Relaxed structures: Fm-3m Pt(110) on I41/a SrAu2O4(110)

8 cells of Pt(110) on 2 of SrAu2O4(110), with [1-1-1] along [1-11]; the film is strained by +3.3% and −1.6% in the plane and −0.7% along its normal. The learned potential PET-MAD placed the film on the substrate, for up to three pairs of terminations. DFT then relaxed up to 6 Å on each side of the interface, with the rest of the substrate held and the rest of the film rigid, and the same atoms of each slab alone.

The interface (Au36O72Pt72Sr18), relaxed in r2SCAN+rVV10:
198
Lattice="6.7145 0 0 -2.0689 13.2686 0 0 0 44.8" pbc="T T F"
Au 0.878 2.784 6.645
Au -0.156 9.419 6.645
O 2.273 1.51 6.964
O 1.238 8.145 6.964
O 5.891 2.565 7.39
O 4.857 9.199 7.39
Sr 5.562 6.555 7.794
Sr 4.528 13.19 7.794
O 4.19 0.117 8.026
O 3.156 6.751 8.026
O 4.472 4.502 8.446
O 3.438 11.136 8.446
Au 3.2 1.682 8.719
Au 2.166 8.316 8.719
Au 2.604 4.982 8.754
Au 1.57 11.617 8.754
O 0.694 5.542 9.231
O -0.34 12.176 9.231
O 2.1 3.187 9.486
O 1.065 9.821 9.486
Sr 6.158 3.355 9.8
Sr 5.124 9.99 9.8
O -0.01 0.774 10.154
O -1.044 7.408 10.154
O 4.2 1.76 10.455
O 3.166 8.395 10.455
Au 1.671 0.002 10.915
Au 0.637 6.636 10.915
Au 5.03 0.007 10.956
Au 3.995 6.641 10.956
O 4.813 4.882 11.476
O 3.778 11.516 11.476
O 2.309 5.877 11.729
O 1.274 12.511 11.729
Sr 2.825 3.318 11.976
Sr 1.791 9.952 11.976
O 0.241 3.437 12.318
O -0.793 10.071 12.318
O 1.606 1.11 12.607
O 0.572 7.744 12.607
Au -0.259 1.659 13.114
Au -0.776 4.976 13.114
Au -1.293 8.293 13.114
Au -1.81 11.61 13.114
O 4.591 2.207 13.622
O 3.556 8.841 13.622
O 4.922 6.515 13.911
O 3.887 13.149 13.911
Sr 3.357 0 14.206
Sr 2.323 6.634 14.206
O 2.841 4.085 14.502
O 1.807 10.719 14.502
O 0.332 5.075 14.79
O -0.702 11.71 14.79
Au 1.161 3.317 15.298
Au 4.519 3.317 15.298
Au 0.127 9.952 15.298
Au 3.484 9.952 15.298
O 1.991 1.559 15.806
O 0.956 8.193 15.806
O 6.196 2.55 16.094
O 5.162 9.184 16.094
Sr 0 0 16.39
Sr -1.034 6.634 16.39
O 4.116 0.119 16.685
O 3.081 6.754 16.685
O 4.446 4.427 16.973
O 3.412 11.062 16.973
Au 3.099 1.659 17.481
Au 2.581 4.976 17.481
Au 2.064 8.293 17.481
Au 1.547 11.61 17.481
O 0.716 5.524 17.989
O -0.318 12.159 17.989
O 2.082 3.198 18.277
O 1.047 9.832 18.277
Sr -0.517 3.317 18.573
Sr -1.552 9.952 18.573
O 0.001 0.768 18.868
O -1.033 7.402 18.868
O 4.207 1.758 19.157
O 3.172 8.393 19.157
Au 1.679 0 19.665
Au 5.036 0 19.665
Au 0.644 6.634 19.665
Au 4.001 6.634 19.665
O 4.831 4.876 20.172
O 3.796 11.51 20.172
O 2.322 5.867 20.461
O 1.287 12.501 20.461
Sr 2.855 3.302 20.718
Sr 1.826 9.97 20.791
O 0.239 3.45 21.045
O -0.762 10.099 21.071
O 1.587 1.127 21.316
O 0.589 7.757 21.327
Au -0.774 4.994 21.805
Au -1.263 8.323 21.844
Au -1.796 11.627 21.841
Au 6.45 1.693 21.859
O 3.603 8.876 22.403
O 4.63 2.241 22.512
O 4.941 6.538 22.615
O 3.843 13.162 22.569
Sr 2.4 6.618 22.911
Sr 3.326 0.047 22.955
O 2.803 4.048 23.134
O 1.965 10.862 23.348
O 0.388 5.165 23.397
O -0.684 11.769 23.537
Au 1.118 3.417 23.971
Au 0.27 10.05 24.045
Au 4.422 3.474 24.142
Au 3.648 9.964 24.082
O 1.813 1.576 24.301
O 1.167 8.314 24.343
O -1.376 9.133 24.743
Sr 6.574 0.15 24.883
Sr -0.713 6.649 24.909
O 6.165 2.894 25.043
O 1.786 6.038 25.497
O 4.141 4.799 25.617
O 4.245 0.312 25.73
O 3.633 11.144 25.72
Au 2.264 7.999 26.123
Au 2.125 1.91 26.323
Pt 0.748 12.542 26.706
Pt 2.475 4.862 26.896
Pt -0.088 3.29 27.122
Pt 2.42 10.411 27.185
Pt -1.675 11.476 27.235
Pt 4.618 1.519 27.322
Pt 4.48 6.736 27.487
Pt -0.04 8.396 27.503
Pt 0.268 5.793 28.367
Pt 0.264 0.816 28.487
Pt 4.594 4.253 28.529
Pt 2.407 2.658 28.717
Pt 2.317 7.609 28.743
Pt 4.524 9.232 28.666
Pt 0.307 10.865 28.726
Pt 2.589 12.555 28.76
Pt 0.16 3.488 29.842
Pt 2.414 0.213 29.991
Pt 4.689 1.861 29.977
Pt 2.442 5.15 29.975
Pt 4.823 11.801 30.021
Pt 4.691 6.8 30.11
Pt 0.17 8.44 30.129
Pt 2.476 10.141 30.072
Pt 0.194 1.099 31.346
Pt 0.239 5.968 31.338
Pt 2.417 2.746 31.402
Pt 4.696 4.351 31.358
Pt 2.462 7.685 31.422
Pt 4.725 9.384 31.416
Pt 0.296 11.046 31.428
Pt 2.576 12.718 31.427
Pt 2.4 0.266 32.78
Pt 4.659 1.925 32.78
Pt 0.204 3.584 32.78
Pt 2.463 5.242 32.78
Pt 4.722 6.901 32.78
Pt 0.267 8.559 32.78
Pt 2.527 10.218 32.78
Pt 4.786 11.876 32.78
Pt 0.173 1.099 34.13
Pt 2.433 2.757 34.13
Pt 4.692 4.416 34.13
Pt 0.237 6.074 34.13
Pt 2.496 7.733 34.13
Pt 4.755 9.391 34.13
Pt 0.3 11.05 34.13
Pt 2.559 12.709 34.13
Pt 2.403 0.271 35.499
Pt 4.662 1.929 35.499
Pt 0.207 3.588 35.499
Pt 2.466 5.246 35.499
Pt 4.726 6.905 35.499
Pt 0.27 8.563 35.499
Pt 2.53 10.222 35.499
Pt 4.789 11.881 35.499
Pt 0.177 1.096 36.993
Pt 2.436 2.755 36.993
Pt 4.696 4.413 36.993
Pt 0.241 6.072 36.993
Pt 2.5 7.73 36.993
Pt 4.759 9.389 36.993
Pt 0.304 11.047 36.993
Pt 2.563 12.706 36.993
Pt 2.406 0.266 38.154
Pt 4.665 1.925 38.154
Pt 0.21 3.583 38.154
Pt 2.469 5.242 38.154
Pt 4.728 6.901 38.154
Pt 0.273 8.559 38.154
Pt 2.533 10.218 38.154
Pt 4.792 11.876 38.154

The strained slab of Fm-3m Pt(110) alone (Pt72), relaxed in r2SCAN+rVV10:
72
Lattice="6.7145 0 0 -2.0689 13.2686 0 0 0 24" pbc="T T F"
Pt 2.425 0.364 6.649
Pt 4.685 2.023 6.649
Pt 0.23 3.682 6.649
Pt 2.49 5.341 6.649
Pt 4.748 6.998 6.649
Pt 0.293 8.658 6.649
Pt 2.552 10.317 6.649
Pt 4.811 11.975 6.649
Pt 0.188 1.169 7.791
Pt 2.448 2.827 7.791
Pt 4.707 4.485 7.792
Pt 0.252 6.144 7.791
Pt 2.511 7.803 7.792
Pt 4.77 9.461 7.791
Pt 0.315 11.12 7.791
Pt 2.574 12.779 7.791
Pt 2.389 0.273 9.298
Pt 4.648 1.932 9.298
Pt 0.194 3.591 9.298
Pt 2.453 5.249 9.298
Pt 4.712 6.908 9.298
Pt 0.257 8.566 9.298
Pt 2.516 10.225 9.298
Pt 4.776 11.883 9.298
Pt 0.153 1.077 10.616
Pt 2.412 2.736 10.616
Pt 4.672 4.394 10.616
Pt 0.216 6.053 10.616
Pt 2.476 7.711 10.616
Pt 4.735 9.37 10.616
Pt 0.28 11.028 10.616
Pt 2.539 12.687 10.616
Pt 2.382 0.243 12.008
Pt 4.642 1.902 12.008
Pt 0.187 3.56 12.008
Pt 2.446 5.219 12.008
Pt 4.705 6.877 12.008
Pt 0.25 8.536 12.008
Pt 2.509 10.195 12.008
Pt 4.769 11.853 12.008
Pt 0.156 1.075 13.358
Pt 2.415 2.734 13.358
Pt 4.675 4.392 13.358
Pt 0.22 6.051 13.358
Pt 2.479 7.71 13.358
Pt 4.738 9.368 13.358
Pt 0.283 11.027 13.358
Pt 2.542 12.685 13.358
Pt 2.386 0.247 14.727
Pt 4.645 1.906 14.727
Pt 0.19 3.565 14.727
Pt 2.449 5.223 14.727
Pt 4.708 6.882 14.727
Pt 0.253 8.54 14.727
Pt 2.513 10.199 14.727
Pt 4.772 11.857 14.727
Pt 0.16 1.073 16.221
Pt 2.419 2.731 16.221
Pt 4.679 4.39 16.221
Pt 0.224 6.048 16.221
Pt 2.483 7.707 16.221
Pt 4.742 9.366 16.221
Pt 0.287 11.024 16.221
Pt 2.546 12.683 16.221
Pt 2.388 0.243 17.382
Pt 4.648 1.901 17.382
Pt 0.193 3.56 17.382
Pt 2.452 5.219 17.382
Pt 4.711 6.877 17.382
Pt 0.256 8.536 17.382
Pt 2.515 10.194 17.382
Pt 4.775 11.853 17.382
